Relaxed structures: I4/mmm MoSi2(101) on C2/m SrBi2O4(100)

4 cells of MoSi2(101) on 2 of SrBi2O4(100), with [11-1] along [010]; the film is strained by +0.9% and −4.0% in the plane and +0.5% along its normal. The learned potential PET-MAD placed the film on the substrate, for up to three pairs of terminations. DFT then relaxed up to 6 Å on each side of the interface, with the rest of the substrate held and the rest of the film rigid, and the same atoms of each slab alone.

The strained slab of I4/mmm MoSi2(101) alone (16 Mo and 32 Si atoms), relaxed in r2SCAN+rVV10:
48
Lattice="4.3374 0 0 0 12.0713 0 0 0 24" pbc="T T F"
Si 4.309 0.149 6.685
Si 3.224 3.167 6.685
Si 2.14 6.185 6.685
Si 1.056 9.203 6.685
Mo 2.162 1.046 7.587
Mo 1.077 4.064 7.587
Mo 4.33 7.082 7.587
Mo 3.246 10.1 7.587
Si 0.028 1.926 8.512
Si 3.281 4.944 8.512
Si 2.196 7.962 8.512
Si 1.112 10.98 8.512
Si 2.2 2.79 9.481
Si 1.116 5.807 9.481
Si 0.031 8.825 9.48
Si 3.284 11.843 9.481
Mo 1.115 0.639 10.517
Mo 0.031 3.657 10.517
Mo 3.284 6.675 10.517
Mo 2.2 9.693 10.517
Si 3.289 1.508 11.5
Si 2.204 4.526 11.5
Si 1.12 7.544 11.5
Si 0.036 10.562 11.5
Si 1.121 2.363 12.491
Si 0.036 5.381 12.491
Si 3.289 8.399 12.491
Si 2.205 11.417 12.491
Mo 0.035 0.21 13.463
Mo 3.288 3.228 13.463
Mo 2.204 6.246 13.463
Mo 1.119 9.264 13.463
Si 2.215 1.082 14.492
Si 1.13 4.099 14.492
Si 0.046 7.117 14.492
Si 3.299 10.135 14.492
Si 0.058 1.94 15.469
Si 3.311 4.958 15.469
Si 2.227 7.976 15.469
Si 1.142 10.994 15.469
Mo 2.254 2.822 16.386
Mo 1.17 5.84 16.386
Mo 0.085 8.858 16.386
Mo 3.338 11.876 16.386
Si 1.179 0.695 17.314
Si 0.095 3.713 17.314
Si 3.348 6.731 17.314
Si 2.263 9.748 17.314
